Relaxed point defects in SiHf15O32 (P1)

Each is one defect in a periodic cell, named by the atoms that it adds and removes. Nearby atoms may have rearranged, and its site needn't be the most stable one. Unless it was free, the lattice is the bulk crystal's, which may come from another functional.

One O vacancy (Hf30O63Si2), relaxed in r2SCAN:
95
Lattice="-6.9372 -7.203 0.067 0.2029 -0.101 -10.082 8.0776 -7.5124 -20.3881" pbc="T T T"
Hf 2.823 -12.648 -27.953
Hf 6.335 -8.918 -27.993
O 3.019 -10.951 -26.682
O 6.499 -7.314 -26.591
Hf 4.748 -11.088 -25.51
Hf 1.2 -11.05 -25.387
Hf 4.645 -7.449 -25.383
O 1.791 -12.978 -24.68
O 5.278 -9.354 -24.63
O 2.873 -10.743 -24.133
O 6.356 -7.169 -24.059
Hf -0.902 -12.691 -22.874
Hf 2.906 -12.657 -22.936
Hf 2.562 -9.145 -22.803
Hf 6.437 -8.932 -22.813
O 0.941 -12.113 -22.302
O 4.424 -8.529 -22.161
O 3.055 -10.971 -21.628
O 4.412 -5.725 -21.611
O 0.952 -9.292 -21.394
O 6.726 -7.353 -21.4
Hf 1.026 -11.207 -20.484
Si 1.04 -7.483 -20.381
Hf 4.474 -7.397 -20.403
O 1.527 -13.174 -19.762
O 2.676 -7.941 -19.656
O 5.017 -9.336 -19.626
O -0.669 -11.448 -19.461
O 2.38 -10.717 -19.073
O 3.892 -5.227 -19.078
O 0.446 -8.421 -19.019
O 5.689 -7.013 -18.908
Hf 2.299 -8.984 -17.845
Hf -1.18 -8.744 -17.774
Hf 5.764 -5.35 -17.772
Hf 2.253 -5.259 -17.798
O 0.692 -12.081 -17.059
O -1.698 -10.615 -16.994
O 4.108 -8.485 -17.025
O 1.841 -7.075 -16.968
O 0.672 -9.266 -16.531
O 4.096 -5.66 -16.544
O 2.45 -3.577 -16.507
O -0.996 -7.133 -16.433
Hf -2.772 -10.933 -15.241
Hf 0.733 -7.425 -15.244
Hf -2.875 -7.303 -15.153
Hf 0.639 -3.696 -15.225
O -0.805 -11.523 -14.559
O 1.232 -5.619 -14.507
O -2.237 -9.185 -14.383
O 2.673 -7.86 -14.426
O 3.989 -5.451 -14.029
O 2.32 -3.381 -13.953
O 0.519 -9.084 -13.912
O -1.149 -7.004 -13.843
Hf 2.332 -5.277 -12.755
Hf -1.482 -5.324 -12.722
Hf -1.091 -8.747 -12.555
Hf -4.905 -8.962 -12.544
O 0.366 -4.758 -12.145
O -1.503 -10.643 -11.9
O -3.068 -8.366 -11.869
O 1.789 -7.047 -11.822
O -3.1 -5.593 -11.41
O 2.472 -3.6 -11.441
O 0.391 -1.93 -11.247
O -0.775 -7.164 -11.122
Hf 0.416 -3.834 -10.325
Hf -2.749 -10.885 -10.244
Si -6.467 -7.366 -10.176
Hf -3.139 -3.71 -10.143
Hf -2.987 -7.158 -10.022
O 0.978 -5.793 -9.594
O -4.832 -7.794 -9.451
O -2.485 -9.103 -9.37
O -1.268 -4.242 -9.333
O -3.576 -5.301 -8.893
O 1.702 -3.329 -8.88
O -0.109 -1.138 -8.883
Hf 1.713 -1.625 -7.694
Hf -1.726 -5.305 -7.553
O 0.113 -4.737 -6.884
O -2.274 -3.3 -6.9
O -3.413 -8.31 -6.792
O -5.7 -6.924 -6.741
O 0.07 -1.921 -6.382
O -3.418 -5.52 -6.337
Hf -6.798 -7.276 -5.001
O -1.374 -4.152 -4.402
O -4.825 -7.689 -4.184
O -3.516 -5.278 -3.827
O -0.036 -1.738 -3.759
O -2.074 -3.288 -1.699
O -5.754 -6.895 -1.629
